Relaxed structures: I4/mmm In(101) on Fm-3m HoAs(100)

5 cells of In(101) on 3 of HoAs(100), with [10-1] along [001]; the film is strained by +4.6% and +0.0% in the plane and −3.7% along its normal. The learned potential PET-MAD placed the film on the substrate, for up to three pairs of terminations. DFT then relaxed up to 6 Å on each side of the interface, with the rest of the substrate held and the rest of the film rigid, and the same atoms of each slab alone.

The interface (As12Ho12In25), relaxed in r2SCAN+rVV10:
49
Lattice="4.0753 4.0753 0 -8.1507 4.0753 0 0 0 35.84" pbc="T T F"
As -0.001 0.005 6.866
As -4.076 4.081 6.866
As -0.001 4.081 6.866
Ho -2.04 2.044 7.009
Ho 2.035 2.044 7.009
Ho -2.04 6.12 7.009
Ho -0.001 0.004 9.812
As -2.04 2.042 9.841
As 2.035 2.042 9.841
Ho -4.076 4.079 9.812
Ho -0.001 4.079 9.812
As -2.04 6.117 9.841
As 0.001 0.007 12.7
Ho -2.036 2.044 12.699
Ho 2.041 2.043 12.7
As -4.074 4.079 12.685
As 0.003 4.08 12.7
Ho -2.035 6.119 12.683
Ho -4.081 4.073 15.496
Ho -0.006 4.066 15.533
Ho 4.061 4.071 15.534
As -2.047 2.03 15.599
As 2.026 2.028 15.605
As -2.047 6.11 15.566
In -2.407 3.043 18.353
In -5.137 5.694 18.37
In -1.711 6.391 18.354
In -0.092 0.714 18.813
In 0.744 4.022 18.797
In -3.08 5.045 21.09
In -0.755 2.61 21.326
In 2.605 3.292 21.331
In -6.31 4.172 21.264
In 0.13 5.922 21.258
In -2.128 1.098 23.889
In 1.132 1.913 23.889
In -4.573 3.543 23.889
In -1.313 4.359 23.889
In -3.758 6.804 23.889
In -0.214 0.558 26.427
In -2.659 3.003 26.427
In 0.601 3.818 26.427
In -5.104 5.448 26.427
In -1.844 6.263 26.427
In -0.754 2.464 29.072
In 2.506 3.279 29.072
In -6.46 4.094 29.072
In -3.2 4.91 29.072
In 0.061 5.724 29.072

The strained slab of I4/mmm In(101) alone (In25), relaxed in r2SCAN+rVV10:
25
Lattice="4.0753 4.0753 0 -8.1507 4.0753 0 0 0 24" pbc="T T F"
In -0.046 0.857 6.751
In -2.491 3.302 6.752
In 0.77 4.116 6.751
In -4.936 5.747 6.751
In -1.675 6.562 6.751
In -0.673 2.674 9.399
In 2.588 3.489 9.4
In -6.378 4.304 9.399
In -3.117 5.12 9.4
In 0.143 5.934 9.399
In -2.02 1.243 11.995
In 1.24 2.058 11.995
In -4.465 3.688 11.995
In -1.205 4.503 11.995
In -3.65 6.948 11.995
In -0.106 0.702 14.534
In -2.551 3.147 14.534
In 0.709 3.962 14.534
In -4.996 5.593 14.534
In -1.736 6.408 14.534
In -0.647 2.609 17.178
In 2.614 3.424 17.178
In -6.352 4.239 17.178
In -3.092 5.054 17.178
In 0.168 5.869 17.178
